Relaxed structures from a DFT study of an O vacancy near the interface of amorphous Al2O3 on amorphous SiO2

They can include metastable forms and reference structures, such as a clean host or a free molecule. Learned potentials proposed many of the starting structures, and made any amorphous part.

A periodic cell (Al52O147Si35, charge +2), relaxed in HSE06:
234
Lattice="11 0 0 0 11 0 0 0 24.3453" pbc="T T T"
Al 5.322 1.06 0.161
Al 2.455 2.948 0.224
Al 2.523 8.28 0.181
O 0.998 1.958 0.344
O 2.901 6.366 0.283
Si 7.086 7.433 0.341
O 4.251 8.765 0.446
Si 8.868 5.167 0.458
O 4.015 2.177 0.562
O 2.377 10.288 0.636
Al 5.946 4.828 0.656
Al 0.908 0.238 0.785
Al 10.465 2.795 0.897
O 9.449 1.45 1.175
O 7.616 4.404 1.191
O 5.998 6.553 1.217
Al 9.71 7.838 1.446
O 7.97 8.29 1.425
O 9.67 6.064 1.583
Al 3.83 10.07 1.681
O 5.144 0.242 1.756
O 2.591 3.725 1.834
O 1.856 7.964 1.781
O 5.408 4.094 2.127
Al 2.366 6.273 2.053
Al 4.121 2.965 2.263
O 10.895 3.537 2.411
O 0.609 10.854 2.492
Al 8.511 1.243 2.603
O 10.5 8.591 2.73
O 7.471 10.841 2.829
Al 10.313 5.154 3.022
O 1.153 5.505 3.027
Al 5.399 6.769 3.006
Al 7.311 9.11 2.989
Al 1.265 9.179 2.958
O 7.1 2.28 3.094
Al 7.114 4.12 3.057
O 5.711 8.464 3.052
O 3.051 9.897 3.23
Al 5.924 0.894 3.314
Al 1.463 3.665 3.304
O 3.666 6.395 3.265
O 4.42 1.992 3.681
O 8.755 4.413 3.677
Al 0.329 0.847 3.943
O 1.664 1.964 3.909
O 9.624 1.365 3.967
O 6.366 5.607 3.965
O 8.353 8.389 4.165
O 10.124 6.296 4.323
Al 10.195 8.014 4.437
O 2.756 4.04 4.488
O 1.009 8.51 4.58
Al 3.878 10.259 4.745
O 5.555 10.828 4.705
Al 3.033 5.718 4.887
Al 3.167 2.314 5.048
Al 9.441 2.389 5.411
O 10.895 3.368 5.365
Al 9.132 5.204 5.368
O 0.257 10.867 5.454
O 2.997 0.516 5.63
O 3.579 8.776 5.66
Al 6.24 5.931 5.819
O 4.44 5.669 5.861
Al 7.896 8.212 5.891
O 8.395 3.649 6.048
O 8.009 6.385 6.048
Al 1.899 8.291 6.039
O 2.024 6.558 6.209
O 6.117 7.715 6.225
O 9.846 8.357 6.226
O 7.983 10.045 6.151
Al 6.514 0.03 6.262
Al 9.7 10.437 6.463
Al 1.594 0.127 6.61
O 6.596 1.677 6.578
O 9.543 1.25 6.726
O 3.567 2.934 6.723
O 10.313 5.488 6.726
Al 4.743 8.511 6.946
Al 0.015 3.943 7.011
O 6.138 4.58 7.057
Al 7.149 3.158 7.17
Al 4.38 4.522 7.317
O 5.604 9.996 7.284
O 1.7 9.503 7.38
O 1.282 1.453 7.698
O 1.583 4.218 7.676
Al 9.836 6.887 7.665
Al 1.878 5.914 7.968
O 10.126 10.499 8.193
Al 10.531 1.325 8.34
Al 2.536 2.79 8.259
O 10.155 3.123 8.359
O 3.605 5.856 8.364
O 0.471 6.954 8.494
O 8.762 8.116 8.516
O 4.013 8.752 8.562
O 8.74 5.699 8.771
O 7.397 3.278 8.968
O 4.295 3.601 9.011
Al 2.448 9.393 9.035
Al 5.729 9.607 9.03
Al 8.949 9.707 9.232
Al 9.006 4.045 9.346
O 7.34 10.381 9.34
Al 7.756 6.998 9.424
O 6.237 7.912 9.642
O 5.09 0.134 9.724
O 1.945 2.73 9.941
Al 5.878 3.628 9.865
O 2.447 10.873 9.966
Al 3.782 5.31 10.142
O 1.784 5.455 10.122
O 10.855 1.04 10.173
Al 0.701 6.887 10.273
O 1.925 8.208 10.306
O 5.669 5.27 10.422
Al 6.696 0.636 10.538
Al 1.596 1.243 10.814
O 9.552 9.866 10.832
O 8.318 1.222 10.918
O 9.761 4.147 10.906
O 5.949 2.392 11.142
O 4.046 6.852 11.112
Al 4.048 10.842 11.094
Si 9.673 0.412 11.191
O 7.807 6.757 11.155
Al 5.893 6.951 11.243
O 10.347 7.27 11.215
Al 1.542 3.963 11.261
Si 2.991 7.983 11.589
O 3.335 4.157 11.695
O 3.75 9.321 11.833
O 3.111 0.993 12.045
O 5.843 10.895 11.958
O 0.958 2.377 12.192
Si 9.077 7.082 12.164
O 7.591 3.968 12.315
Si 9.169 4.29 12.405
Si 6.442 2.932 12.647
O 0.924 5.001 12.556
O 10.202 0.622 12.701
O 2.072 7.392 12.749
O 6.032 7.702 12.833
O 9.274 5.754 13.056
O 8.595 8.245 13.177
Si 10.789 2.01 13.293
Si 3.702 4.003 13.293
O 9.763 3.214 13.422
O 5.301 3.826 13.371
Si 6.09 0.203 13.524
Si 1.68 6.012 13.52
O 6.852 1.652 13.557
Si 3.243 1.084 13.674
Si 7.096 8.366 13.827
O 3.1 2.662 14.006
O 3.056 5.283 14.061
O 4.637 0.465 14.189
O 6.852 9.957 14.179
O 2.097 0.158 14.341
O 0.719 6.552 14.688
O 0.125 1.71 14.841
O 7.096 7.629 15.287
Si 1.09 0.623 15.508
O 9.731 5.488 16.067
Si 10.923 6.601 16.052
O 0.331 10.426 16.248
O 10.296 8.054 16.437
O 1.994 1.414 16.581
Si 6.992 7.727 16.876
O 1.02 6.318 17.209
Si 8.79 5.222 17.348
O 7.249 9.284 17.332
Si 10.726 9.361 17.291
O 7.921 3.827 17.384
O 5.52 7.293 17.379
O 8.117 1.087 17.529
O 1.846 3.878 17.614
O 7.927 6.567 17.587
Si 1.975 2.309 17.872
Si 1.902 5.395 18.138
O 3.385 8.569 18.106
Si 7.992 10.519 18.079
O 3.409 5.909 18.219
O 9.522 10.017 18.158
Si 7.742 2.489 18.287
Si 4.303 7.256 18.387
O 0.782 8.919 18.426
O 9.916 4.989 18.52
O 3.317 1.985 18.708
O 0.714 1.83 18.836
O 6.278 2.181 18.935
Si 2.213 9.058 19.105
O 2.4 10.598 19.519
O 7.173 10.752 19.49
O 8.628 2.768 19.672
O 1.193 5.423 19.667
Si 3.215 0.917 19.909
Si 10.699 4.936 19.886
Si 6.207 0.957 20.015
O 4.738 7.265 19.963
O 4.692 0.496 20.314
Si 0.693 1.854 20.438
O 2.332 8.13 20.433
O 10.9 3.33 20.698
O 2.196 1.661 21.005
Si 9.171 3.468 21.002
O 9.472 5.088 20.978
Si 3.665 7.535 21.148
O 10.67 0.906 21.235
O 6.674 1.477 21.451
O 10.252 9.333 21.818
O 3.33 6.215 22.001
O 4.282 8.631 22.163
O 8.576 2.908 22.347
Si 10.052 10.876 22.295
Si 7.614 1.624 22.722
O 8.609 0.332 22.768
O 1.561 8.378 23.099
Si 0.073 8.874 23.158
O 2.423 4.11 23.325
Si 3.409 5.371 23.37
Si 5.086 9.196 23.414
O 5.181 10.768 23.382
O 4.927 4.889 23.648
O 6.492 8.403 23.573
O 0.018 10.566 23.664
O 6.774 1.892 24.048
O 8.023 6.298 23.955
O 9.914 4.129 24.234
O 10.21 8.081 24.191

A periodic cell (Al52O147Si35, charge +1, net moment 1 μB), relaxed in HSE06:
234
Lattice="11 0 0 0 11 0 0 0 24.3453" pbc="T T T"
Al 5.391 1.022 0.13
Al 2.48 2.869 0.168
Al 2.517 8.246 0.165
O 1.02 1.88 0.321
O 2.907 6.33 0.273
Si 7.093 7.377 0.34
O 4.065 2.133 0.509
Si 8.862 5.094 0.454
O 4.251 8.722 0.452
Al 5.942 4.781 0.634
O 2.363 10.237 0.621
Al 0.868 0.161 0.753
Al 10.495 2.719 0.877
O 9.513 1.352 1.196
O 7.603 4.343 1.188
O 6.002 6.503 1.222
O 7.974 8.231 1.434
Al 9.701 7.738 1.507
O 9.631 5.97 1.621
Al 3.819 10.056 1.647
O 5.153 0.211 1.742
O 2.597 3.609 1.808
O 1.864 7.929 1.779
Al 2.368 6.243 2.028
O 5.403 4.048 2.112
Al 4.143 2.885 2.215
O 10.902 3.454 2.413
O 0.614 10.798 2.488
Al 8.523 1.182 2.591
O 10.507 8.534 2.754
O 7.477 10.783 2.826
Al 7.115 4.066 3.038
Al 10.318 5.065 3.026
O 1.16 5.439 2.982
Al 5.399 6.711 2.995
Al 1.273 9.135 2.954
Al 7.32 9.052 2.99
O 7.107 2.224 3.077
O 5.729 8.398 3.088
O 3.067 9.862 3.215
Al 5.93 0.842 3.296
Al 1.488 3.602 3.261
O 3.662 6.348 3.253
O 4.421 1.944 3.665
O 8.753 4.34 3.691
Al 0.323 0.798 3.928
O 1.655 1.916 3.928
O 9.616 1.312 3.975
O 6.364 5.548 3.959
O 8.369 8.338 4.168
O 10.144 6.23 4.32
Al 10.212 7.952 4.449
O 2.748 3.998 4.477
O 1.023 8.473 4.586
Al 3.886 10.217 4.732
O 5.564 10.79 4.7
Al 3.027 5.675 4.868
Al 3.168 2.274 5.033
Al 9.433 2.357 5.401
O 10.873 3.351 5.364
Al 9.139 5.153 5.369
O 0.254 10.828 5.454
O 3.008 0.474 5.627
O 3.59 8.74 5.664
O 4.435 5.631 5.845
Al 6.239 5.888 5.806
Al 7.897 8.166 5.887
O 8.008 6.338 6.03
Al 1.913 8.257 6.043
O 8.39 3.611 6.061
O 7.991 10.004 6.146
O 2.023 6.521 6.201
O 6.122 7.669 6.242
O 9.85 8.3 6.234
Al 6.521 10.993 6.251
Al 9.702 10.414 6.461
Al 1.597 0.097 6.598
O 6.596 1.635 6.589
O 9.544 1.222 6.723
O 3.562 2.899 6.713
O 10.309 5.458 6.738
Al 0.013 3.912 7.008
Al 4.749 8.476 6.954
O 6.126 4.543 7.053
Al 7.141 3.124 7.169
Al 4.367 4.494 7.301
O 5.611 9.963 7.277
O 1.702 9.478 7.379
O 1.281 1.423 7.691
O 1.583 4.188 7.669
Al 9.838 6.872 7.658
Al 1.869 5.886 7.964
O 10.122 10.473 8.194
Al 10.532 1.299 8.337
Al 2.536 2.76 8.254
O 3.6 5.841 8.349
O 10.155 3.095 8.357
O 0.469 6.941 8.484
O 8.761 8.101 8.518
O 4.008 8.745 8.564
O 8.731 5.68 8.762
O 7.396 3.261 8.963
O 4.283 3.582 8.994
Al 2.444 9.387 9.039
Al 5.719 9.605 9.026
Al 8.938 9.693 9.237
Al 9.008 4.028 9.337
O 7.33 10.378 9.342
Al 7.749 6.98 9.411
O 6.231 7.903 9.61
O 5.074 0.131 9.713
Al 5.869 3.636 9.836
O 1.939 2.712 9.936
O 2.438 10.87 9.968
Al 3.765 5.306 10.13
O 1.775 5.444 10.095
O 10.845 1.027 10.174
Al 0.69 6.875 10.263
O 1.909 8.2 10.303
O 5.652 5.277 10.387
Al 6.681 0.648 10.523
Al 1.584 1.234 10.826
O 9.537 9.863 10.837
O 8.306 1.218 10.923
O 9.789 4.144 10.886
O 5.933 2.411 11.118
O 7.79 6.744 11.14
O 4.024 6.845 11.107
Al 4.039 10.848 11.101
Si 9.662 0.408 11.198
Al 1.527 3.956 11.248
Al 5.873 6.966 11.206
O 10.326 7.263 11.186
Si 2.972 7.979 11.592
O 3.323 4.158 11.673
O 3.737 9.316 11.817
O 5.807 10.944 11.947
O 3.078 0.967 12.076
Si 9.062 7.076 12.147
O 0.949 2.382 12.19
O 7.598 3.988 12.241
Si 9.18 4.29 12.38
O 0.914 5.011 12.527
Si 6.437 2.978 12.609
O 10.204 0.621 12.703
O 6.015 7.799 12.743
O 2.043 7.401 12.751
O 9.272 5.75 13.037
O 8.583 8.243 13.15
Si 10.787 2.011 13.301
O 5.307 3.892 13.324
Si 3.702 4.032 13.273
O 9.743 3.204 13.4
Si 6.096 0.264 13.504
O 6.847 1.712 13.53
Si 1.647 6.015 13.521
Si 3.247 1.104 13.705
Si 7.074 8.434 13.759
O 3.126 2.69 13.994
O 3.044 5.305 14.033
O 6.915 10.035 14.1
O 4.655 0.496 14.196
O 2.135 0.213 14.45
O 0.666 6.504 14.684
O 0.142 1.739 14.842
O 6.955 7.734 15.21
Si 1.073 0.662 15.584
Si 10.913 6.594 16.083
O 9.707 5.51 16.178
O 0.29 10.42 16.208
O 10.298 8.063 16.406
O 1.861 1.409 16.755
Si 6.842 7.888 16.797
O 1.043 6.349 17.2
O 7.133 9.456 17.22
O 5.379 7.431 17.295
Si 10.687 9.37 17.27
Si 8.718 5.446 17.463
O 7.756 6.732 17.467
O 8.165 1.211 17.573
O 1.799 3.887 17.571
O 7.995 3.974 17.577
Si 1.912 2.365 18.019
O 3.227 8.509 18.045
Si 7.965 10.617 18.021
O 9.451 10.019 18.07
Si 1.841 5.375 18.174
O 3.377 5.864 18.225
Si 4.204 7.252 18.341
Si 7.938 2.6 18.445
O 0.691 8.973 18.465
O 9.658 5.673 18.741
O 3.31 2.07 18.779
O 0.735 1.983 19.09
O 6.488 2.308 19.146
Si 2.151 9.085 19.09
O 2.464 10.626 19.381
O 7.219 10.78 19.469
O 1.098 5.388 19.635
O 8.991 2.809 19.697
Si 3.271 0.909 19.9
O 4.676 7.303 19.912
Si 10.585 5.913 20.027
Si 6.286 0.975 20.056
O 4.766 0.48 20.205
O 2.301 8.197 20.449
Si 0.767 1.67 20.674
O 10.959 0.308 21.036
O 2.329 1.486 21.126
Si 9.504 3.43 21.118
Si 3.626 7.54 21.123
O 9.811 5.01 21.154
O 10.947 2.776 21.496
O 6.655 1.305 21.566
O 3.316 6.205 21.976
O 10.058 9.106 21.951
O 4.279 8.592 22.169
Si 10.099 10.714 22.23
O 8.414 3.071 22.265
O 8.81 0.5 22.69
Si 7.69 1.694 22.705
O 1.538 8.288 23.094
Si 0.028 8.721 23.2
O 2.449 4.074 23.319
Si 3.411 5.348 23.338
Si 5.089 9.145 23.415
O 5.184 10.713 23.397
O 4.937 4.885 23.623
O 6.496 8.352 23.581
O 0.007 10.418 23.666
O 8.022 6.237 23.963
O 6.871 1.83 24.083
O 9.91 4.052 24.253
O 10.273 7.893 24.283

A periodic cell (Al52O147Si35), relaxed in HSE06:
234
Lattice="11 0 0 0 11 0 0 0 24.3453" pbc="T T T"
Al 5.442 0.997 0.096
Al 2.503 2.8 0.054
O 0.963 1.945 0.216
Si 7.034 7.405 0.245
O 3.044 6.068 0.306
O 3.952 8.86 0.256
O 4.138 2.138 0.423
Si 8.829 5.177 0.395
Al 5.954 4.815 0.576
O 2.164 10.489 0.583
Al 0.485 0.304 0.817
Al 10.526 2.84 0.803
O 7.606 4.346 1.131
Al 9.832 7.757 1.103
O 9.697 1.347 1.2
O 5.991 6.532 1.18
O 8.055 8.297 1.185
O 1.781 8.045 1.53
Al 3.674 10.169 1.52
O 9.499 6.058 1.609
O 5.107 0.191 1.696
O 2.574 3.475 1.723
Al 2.375 6.392 1.864
Al 4.156 2.882 2.122
O 5.394 4.075 2.054
O 10.868 3.525 2.38
Al 8.542 1.215 2.519
O 10.484 8.478 2.519
O 0.521 10.843 2.559
O 7.498 10.81 2.713
O 1.174 5.518 2.805
Al 7.413 9.064 2.79
Al 1.199 9.181 2.815
Al 10.299 5.154 2.934
Al 5.384 6.773 2.916
O 7.107 2.24 3.002
Al 7.098 4.098 2.97
O 5.824 8.432 2.96
Al 1.502 3.673 3.13
O 3.012 9.891 3.114
Al 5.93 0.84 3.212
O 3.625 6.507 3.185
O 4.404 1.963 3.601
O 8.724 4.403 3.647
O 1.609 2.005 3.915
O 6.305 5.582 3.905
Al 0.29 0.874 3.961
O 9.565 1.35 3.964
O 8.394 8.385 4.055
O 10.188 6.238 4.298
Al 10.176 7.967 4.28
O 2.742 4.083 4.371
O 0.947 8.538 4.456
Al 3.837 10.294 4.621
O 5.537 10.819 4.634
Al 3.014 5.762 4.75
Al 3.128 2.347 4.956
Al 9.12 5.172 5.309
Al 9.365 2.361 5.408
O 10.815 3.321 5.403
O 0.232 10.879 5.469
O 2.976 0.531 5.568
O 3.534 8.817 5.568
Al 6.195 5.931 5.731
O 4.374 5.718 5.81
Al 7.873 8.201 5.761
O 7.976 6.376 5.945
Al 1.845 8.341 5.922
O 8.331 3.643 6.026
O 1.967 6.6 6.088
O 6.087 7.724 6.139
O 7.956 10.025 6.076
Al 6.485 0.02 6.189
O 9.819 8.326 6.157
Al 9.673 10.407 6.429
Al 1.592 0.148 6.58
O 6.548 1.661 6.561
O 9.47 1.217 6.725
O 3.485 2.977 6.654
O 10.261 5.477 6.715
Al 4.705 8.534 6.846
Al 10.943 3.924 7.013
O 6.066 4.589 6.99
Al 7.075 3.164 7.128
Al 4.308 4.554 7.25
O 5.576 9.999 7.233
O 1.681 9.504 7.33
Al 9.79 6.911 7.6
O 1.252 1.453 7.69
O 1.51 4.239 7.669
Al 1.809 5.952 7.799
Al 2.49 2.819 8.232
O 10.095 10.469 8.169
Al 10.486 1.302 8.311
O 3.5 5.869 8.322
O 10.093 3.098 8.353
O 0.44 6.957 8.447
O 8.73 8.115 8.499
O 3.978 8.737 8.486
O 8.679 5.701 8.737
O 7.33 3.303 8.928
O 4.234 3.615 8.944
Al 2.417 9.369 9.002
Al 5.679 9.597 8.976
Al 8.9 9.709 9.206
Al 8.952 4.05 9.318
O 7.289 10.389 9.294
Al 7.716 7.002 9.407
O 6.196 7.924 9.634
O 5.021 0.091 9.71
Al 5.805 3.657 9.813
O 1.92 2.725 9.928
O 2.403 10.842 9.963
Al 3.689 5.346 10.118
O 10.811 1.025 10.151
O 1.733 5.45 10.19
Al 0.66 6.87 10.227
O 1.882 8.197 10.303
O 5.591 5.299 10.373
Al 6.638 0.632 10.493
Al 1.559 1.234 10.792
O 9.489 9.863 10.813
O 8.267 1.214 10.889
O 9.769 4.17 10.857
O 5.894 2.401 11.076
O 7.763 6.754 11.139
O 3.985 6.864 11.134
Al 3.997 10.811 11.11
Si 9.627 0.409 11.176
Al 5.842 6.971 11.236
O 10.304 7.251 11.177
Al 1.514 3.957 11.283
Si 2.902 7.969 11.631
O 3.322 4.153 11.666
O 3.66 9.309 11.884
O 5.788 10.912 11.927
O 3.055 0.961 12.071
Si 9.042 7.072 12.144
O 0.921 2.362 12.165
O 7.575 3.979 12.172
Si 9.153 4.288 12.348
Si 6.43 2.956 12.562
O 0.92 4.932 12.645
O 10.167 0.616 12.684
O 1.969 7.368 12.788
O 6.017 7.735 12.824
O 9.248 5.738 13.028
O 8.577 8.229 13.165
Si 10.758 2.007 13.276
O 5.321 3.869 13.304
Si 3.719 4.04 13.257
O 9.692 3.181 13.357
Si 6.091 0.245 13.48
O 6.858 1.688 13.473
Si 1.654 5.971 13.6
Si 3.245 1.123 13.698
Si 7.083 8.405 13.823
O 3.123 2.708 13.977
O 3.111 5.326 14.029
O 6.891 10.018 14.101
O 4.659 0.515 14.172
O 2.154 0.268 14.506
O 0.133 1.775 14.815
O 0.751 6.357 14.867
O 7.053 7.777 15.318
Si 1.073 0.745 15.61
O 0.289 10.491 16.201
Si 0.069 6.571 16.3
O 10.474 8.072 16.443
O 9.872 5.532 16.627
O 1.802 1.536 16.79
Si 6.906 7.916 16.916
O 5.472 7.279 17.33
Si 10.748 9.425 17.276
O 7.1 9.512 17.338
O 1.184 6.345 17.433
O 8.23 1.29 17.667
O 7.906 6.889 17.667
Si 8.898 5.645 17.924
O 3.239 8.275 17.915
O 1.578 3.81 18.027
O 8.208 4.147 18.035
O 9.473 10.026 18.04
Si 8.009 10.674 18.094
Si 1.845 2.246 18.215
Si 4.26 7.089 18.349
O 3.436 5.677 18.395
Si 1.847 5.331 18.48
O 0.775 9.104 18.464
Si 8.085 2.639 18.644
O 3.305 2.007 18.873
Si 2.272 8.986 18.984
O 0.789 1.519 19.234
O 9.727 6.121 19.248
O 2.82 10.456 19.247
O 6.613 2.382 19.297
O 7.362 10.849 19.58
Si 3.407 0.777 19.921
O 9.163 2.608 19.879
O 1.142 5.506 19.944
O 4.739 7.278 19.899
Si 6.42 1.031 20.184
O 4.922 0.503 20.254
O 2.324 8.071 20.325
Si 10.687 5.943 20.575
Si 0.876 1.331 20.856
Si 3.651 7.508 21.088
O 2.458 1.133 21.207
Si 9.743 3.177 21.291
O 9.864 4.772 21.362
O 0.032 0.112 21.465
O 0.26 2.659 21.509
O 6.741 1.389 21.698
O 9.986 8.838 21.909
O 3.414 6.203 21.984
O 4.219 8.713 21.997
Si 10.951 7.615 22.42
O 8.834 2.619 22.504
Si 10.117 10.315 22.54
O 8.673 0.005 22.737
Si 7.85 1.386 22.844
O 1.441 8.159 22.839
O 2.571 3.966 23.166
Si 3.504 5.266 23.31
Si 4.948 9.193 23.317
O 5.14 10.754 23.319
O 5.058 4.81 23.497
O 6.311 8.345 23.543
O 7.885 6.211 23.864
O 10.345 7.23 23.892
O 10.763 10.194 24.026
O 7.052 1.589 24.236
O 9.925 4.173 24.226
Al 2.111 8.78 24.28

A periodic cell (Al52O147Si35, charge -1, net moment 1 μB), relaxed in HSE06:
234
Lattice="11 0 0 0 11 0 0 0 24.3453" pbc="T T T"
Al 2.516 2.772 0.023
Al 5.444 0.975 0.103
O 0.966 1.929 0.193
Si 7.068 7.409 0.245
O 3.002 6.072 0.254
O 3.966 8.846 0.256
O 4.149 2.124 0.418
Si 8.839 5.167 0.392
Al 5.954 4.812 0.564
O 2.188 10.489 0.579
Al 0.509 0.29 0.822
Al 10.531 2.828 0.791
O 7.606 4.339 1.107
Al 9.859 7.741 1.143
O 9.695 1.342 1.194
O 6.013 6.529 1.156
O 8.086 8.292 1.194
O 1.79 8.053 1.544
Al 3.682 10.144 1.541
O 9.514 6.039 1.604
O 5.121 0.153 1.683
O 2.567 3.471 1.666
Al 2.376 6.387 1.836
O 5.392 4.075 2.034
Al 4.143 2.897 2.126
O 10.874 3.52 2.359
Al 8.54 1.224 2.519
O 10.511 8.456 2.559
O 0.531 10.829 2.56
O 7.507 10.811 2.71
O 1.187 5.503 2.785
Al 7.432 9.066 2.804
Al 10.308 5.142 2.942
Al 5.405 6.768 2.893
O 5.844 8.425 2.935
Al 1.212 9.163 2.884
O 7.095 2.237 2.982
Al 7.096 4.093 2.966
Al 1.516 3.66 3.088
O 3.654 6.488 3.11
O 3.018 9.874 3.13
Al 5.923 0.825 3.207
O 4.41 1.929 3.565
O 8.729 4.392 3.624
Al 0.279 0.88 3.95
O 1.597 2.013 3.894
O 6.311 5.576 3.881
O 9.564 1.384 3.953
O 8.407 8.401 4.071
O 2.856 4.031 4.233
O 10.175 6.236 4.288
Al 10.196 7.967 4.34
O 0.947 8.575 4.543
O 5.53 10.804 4.629
Al 3.038 5.714 4.66
Al 3.827 10.272 4.656
Al 3.141 2.339 4.93
Al 9.096 5.175 5.298
Al 9.38 2.385 5.413
O 10.823 3.35 5.421
O 2.974 0.558 5.543
O 0.199 10.936 5.469
O 3.533 8.807 5.595
Al 6.18 5.937 5.725
O 4.376 5.701 5.756
O 1.895 6.439 5.829
Al 7.857 8.206 5.777
O 7.944 6.378 5.901
O 8.292 3.638 5.986
Al 1.865 8.25 6.046
O 7.943 10.039 6.078
Al 6.462 0.017 6.194
O 6.068 7.719 6.187
O 9.783 8.319 6.188
Al 9.658 10.434 6.436
Al 1.58 0.218 6.564
O 6.498 1.663 6.556
O 3.447 3.013 6.625
O 9.433 1.245 6.732
O 10.193 5.485 6.707
Al 4.665 8.513 6.906
Al 10.972 3.986 7.027
O 6.054 4.592 6.983
Al 7.054 3.16 7.114
Al 4.294 4.569 7.223
O 5.559 9.995 7.238
O 1.679 9.65 7.344
Al 9.757 6.902 7.631
O 1.221 1.538 7.665
O 1.523 4.351 7.693
Al 1.861 6.123 7.66
Al 2.461 2.893 8.226
O 10.065 10.503 8.175
Al 10.468 1.341 8.3
O 10.084 3.139 8.345
O 3.537 5.884 8.294
O 0.35 6.862 8.497
O 8.707 8.126 8.521
O 4.008 8.791 8.575
O 8.607 5.706 8.727
O 7.308 3.29 8.921
O 4.219 3.621 8.936
Al 2.384 9.347 8.973
Al 5.662 9.632 8.991
Al 8.882 9.725 9.206
Al 8.922 4.066 9.304
O 7.276 10.416 9.301
Al 7.691 7.019 9.426
O 5.015 0.14 9.724
O 6.196 7.954 9.679
Al 5.783 3.659 9.811
O 1.919 2.738 9.931
O 2.381 10.825 9.982
O 10.795 1.049 10.146
Al 3.685 5.376 10.089
Al 0.662 6.831 10.232
O 1.783 5.453 10.276
O 1.862 8.187 10.316
O 5.59 5.305 10.373
Al 6.627 0.653 10.505
Al 1.55 1.236 10.77
O 9.477 9.876 10.814
O 8.258 1.23 10.909
O 9.714 4.188 10.855
O 5.891 2.419 11.098
O 3.989 6.872 11.142
Al 3.963 10.801 11.091
Si 9.619 0.422 11.171
O 7.769 6.755 11.158
Al 5.835 6.98 11.249
O 10.329 7.243 11.217
Al 1.563 3.953 11.312
Si 2.89 7.968 11.63
O 3.354 4.121 11.707
O 3.645 9.311 11.903
O 5.794 10.895 11.931
O 3.066 0.968 12.075
O 0.93 2.353 12.165
O 7.555 3.996 12.233
Si 9.052 7.068 12.156
Si 9.136 4.293 12.356
Si 6.422 2.952 12.59
O 10.169 0.617 12.681
O 0.934 4.898 12.69
O 1.99 7.355 12.814
O 6.019 7.723 12.849
O 9.251 5.737 13.051
O 8.585 8.229 13.18
Si 10.762 2.008 13.265
Si 3.723 4.019 13.295
O 9.694 3.179 13.351
O 5.322 3.839 13.374
Si 6.088 0.23 13.479
O 6.857 1.672 13.484
Si 1.671 5.96 13.615
Si 3.248 1.108 13.697
Si 7.091 8.4 13.831
O 3.115 2.687 14.015
O 3.119 5.309 14.071
O 6.888 10.008 14.12
O 4.659 0.498 14.182
O 2.154 0.248 14.505
O 0.135 1.774 14.809
O 0.764 6.357 14.886
O 7.075 7.77 15.33
Si 1.076 0.745 15.597
O 0.283 10.503 16.209
Si 0.074 6.574 16.306
O 10.478 8.076 16.454
O 9.873 5.54 16.639
O 1.808 1.538 16.779
Si 6.911 7.91 16.921
O 5.473 7.268 17.324
Si 10.751 9.432 17.279
O 7.099 9.507 17.35
O 1.176 6.348 17.454
O 8.235 1.288 17.669
O 7.905 6.889 17.692
Si 8.904 5.648 17.939
O 3.235 8.258 17.899
O 1.567 3.807 18.031
O 8.215 4.148 18.043
O 9.473 10.022 18.049
Si 8.01 10.671 18.097
Si 1.843 2.242 18.205
Si 4.26 7.078 18.34
O 3.434 5.665 18.395
Si 1.844 5.326 18.488
O 0.782 9.118 18.468
Si 8.09 2.638 18.645
O 3.301 2.013 18.873
Si 2.284 8.985 18.972
O 0.788 1.502 19.216
O 2.855 10.451 19.211
O 6.614 2.385 19.291
O 9.732 6.119 19.265
O 7.36 10.851 19.581
Si 3.41 0.773 19.91
O 9.164 2.602 19.881
O 4.743 7.276 19.886
O 1.146 5.498 19.956
Si 6.424 1.038 20.186
O 4.923 0.518 20.26
O 2.338 8.083 20.32
Si 10.694 5.938 20.593
Si 0.87 1.317 20.839
Si 3.66 7.503 21.082
O 2.448 1.1 21.192
Si 9.753 3.165 21.294
O 0.003 0.112 21.439
O 9.866 4.76 21.369
O 0.276 2.658 21.486
O 6.756 1.403 21.692
O 3.409 6.181 21.948
O 10.002 8.826 21.913
O 4.249 8.687 22
Si 10.974 7.617 22.442
O 8.863 2.584 22.508
Si 10.118 10.308 22.537
O 8.662 10.975 22.73
Si 7.857 1.367 22.848
O 1.467 8.17 22.833
O 2.593 3.935 23.127
Si 3.498 5.254 23.284
Si 4.965 9.184 23.324
O 5.151 10.746 23.3
O 5.057 4.822 23.484
O 6.34 8.355 23.549
O 7.923 6.222 23.854
O 10.387 7.251 23.921
O 10.784 10.207 24.009
O 7.054 1.572 24.231
O 9.931 4.164 24.21
Al 2.121 8.777 24.293
